Relaxed structures: SrSnO3/YGa0.25In0.75O3 on PbSnO3(001)

Each layer is strained to the substrate's lattice, and an alloy is one ordered cell. In a superlattice, the layers' middles were held while the interfaces relaxed.

A superlattice of the two layers (Ga3In10O72Sn11Sr11Y13), relaxed in r2SCAN:
120
Lattice="5.759 0 0 0 5.759 0 -0.1387 0.424 47.2037" pbc="T T T"
O 3.942 0.966 0.207
O 4.777 3.898 0.237
O 0.409 0.095 1.996
O 2.456 2.985 2.038
Sr 5.749 2.674 2.071
Sr 2.889 5.559 2.065
O 4.144 1.247 3.738
O 4.499 4.132 3.742
Sn 2.873 2.864 4.025
Sn -0.001 5.741 4.032
O 1.267 1.585 4.334
O 1.602 4.476 4.342
Sr 2.846 0.147 6.045
O 3.278 2.79 6.037
Sr 0.029 3.024 6.045
O 5.352 5.671 6.044
O 1.265 1.613 7.76
O 1.615 4.492 7.76
Sn 2.88 2.88 8.051
Sn 0 5.759 8.051
O 4.144 1.267 8.341
O 4.494 4.146 8.341
Sr 5.728 2.729 10.063
O 2.482 2.961 10.063
Sr 2.911 5.609 10.063
O 0.397 5.841 10.063
O 4.144 1.267 11.786
O 4.494 4.146 11.786
Sn 2.88 2.88 12.076
Sn 0 5.759 12.076
O 1.265 1.613 12.366
O 1.615 4.492 12.366
Sr 2.848 0.15 14.089
O 3.277 2.798 14.089
Sr 0.031 3.03 14.089
O 5.362 5.677 14.089
O 1.274 1.607 15.807
O 1.603 4.482 15.785
Sn 2.875 2.886 16.097
Sn 0.004 5.756 16.096
O 4.153 1.282 16.381
O 4.483 4.158 16.376
Sr -0.035 2.704 18.05
O 2.437 3.016 18.114
Sr 2.918 5.614 18.082
O 0.441 5.845 18.103
O 4.146 1.277 19.692
O 4.562 4.128 19.706
Sn 2.932 2.923 20.101
Sn -0.027 5.782 20.107
O 1.314 1.594 20.464
O 1.727 4.616 20.549
O 3.428 2.595 22.025
O 5.048 5.634 22.029
Y 2.779 0.381 22.134
Sr 0.058 3.124 22.11
O 1.294 1.655 23.514
O 1.973 4.767 23.672
In 2.905 2.898 24.125
In 0.062 5.76 24.066
O 4.066 1.136 24.615
O 4.78 3.951 24.56
O 0.794 0.445 26.038
Y 2.931 5.482 26.029
Y 5.668 2.597 26.094
O 2.12 3.291 26.12
O 4.548 4.014 27.445
O 3.866 1.227 27.464
Ga 2.827 2.983 27.937
In -0.024 5.839 27.93
O 1.103 1.947 28.406
O 1.811 4.707 28.435
Y 2.793 0.479 29.802
O 3.559 2.663 29.75
Y -0.015 3.322 29.813
O 4.934 5.496 29.84
O 0.978 2.011 31.283
O 1.803 4.893 31.316
In 2.826 3.043 31.78
In -0.053 5.922 31.78
O 3.849 1.193 32.243
O 4.674 4.074 32.276
O 0.716 0.584 33.723
Y -0.096 2.761 33.76
O 2.086 3.422 33.814
Y 2.863 5.603 33.757
O 3.829 1.364 35.152
O 4.528 4.141 35.157
Ga 2.805 3.108 35.636
In -0.075 5.987 35.636
O 1.081 2.075 36.114
O 1.781 4.852 36.119
Y 2.746 0.612 37.514
O 3.523 2.794 37.457
Y -0.054 3.455 37.511
O 4.894 5.631 37.548
O 0.924 2.159 39.004
O 1.751 5.025 39.018
In 2.781 3.182 39.49
In -0.097 6.061 39.489
O 3.806 1.337 39.951
O 4.608 4.235 40.021
O 0.69 0.732 41.422
Y 5.619 2.899 41.474
O 2.05 3.561 41.522
Y 2.835 5.744 41.473
O 3.811 1.506 42.857
O 4.527 4.271 42.903
Ga 2.761 3.255 43.333
In -0.088 6.121 43.328
O 1.051 2.219 43.83
O 1.788 5.02 43.788
O 3.443 2.954 45.139
Y 2.687 0.768 45.227
Y -0.11 3.574 45.249
O 4.903 5.813 45.249
O 0.954 2.052 46.687
O 1.519 5.026 46.664
In 2.774 3.304 47.173
Sn 5.569 6.142 47.19
